Relaxed structures: Fm-3m SrS(100) on P42/ncm AuI(001)

1 cell of SrS(100) on 1 of AuI(001), with [01-1] along [100]; the film is strained by +0.4% and +0.4% in the plane and +0.1% along its normal. The learned potential PET-MAD placed the film on the substrate, for up to three pairs of terminations. DFT then relaxed up to 6 Å on each side of the interface, with the rest of the substrate held and the rest of the film rigid, and the same atoms of each slab alone.

The interface (6 Au, 6 I, 6 S and 6 Sr atoms), relaxed in r2SCAN+rVV10:
24
Lattice="4.2777 0 0 0 4.2777 0 0 0 50.4" pbc="T T F"
I 0 2.143 6.93
Au 1.066 1.072 9.094
Au 3.212 3.21 9.095
I 2.139 0 11.255
I 0 2.139 13.962
Au 3.208 1.069 16.108
Au 1.069 3.208 16.108
I 2.139 0 18.255
I 4.263 2.123 20.956
Au 1.04 1.016 23.093
Au 3.182 3.204 23.092
I 2.092 4.23 25.263
Sr 2.067 2.024 28.495
S 4.206 4.16 28.481
S 2.065 2.02 31.46
Sr 4.204 4.159 31.456
Sr 2.064 2.019 34.464
S 4.203 4.158 34.464
S 2.064 2.019 37.48
Sr 4.203 4.158 37.48
Sr 2.069 2.023 40.497
S 4.206 4.162 40.482
Sr 4.207 4.161 43.433
S 2.068 2.023 43.478

The strained slab of Fm-3m SrS(100) alone (6 S and 6 Sr atoms), relaxed in r2SCAN+rVV10:
12
Lattice="4.2777 0 0 0 4.2777 0 0 0 28.8" pbc="T T F"
Sr 2.058 2.014 6.939
S 4.196 4.153 6.892
S 2.054 2.017 9.893
Sr 4.191 4.154 9.874
Sr 2.055 2.012 12.894
S 4.194 4.151 12.894
S 2.055 2.012 15.91
Sr 4.194 4.151 15.91
Sr 2.06 2.016 18.927
S 4.197 4.155 18.912
S 2.058 2.016 21.908
Sr 4.197 4.154 21.863
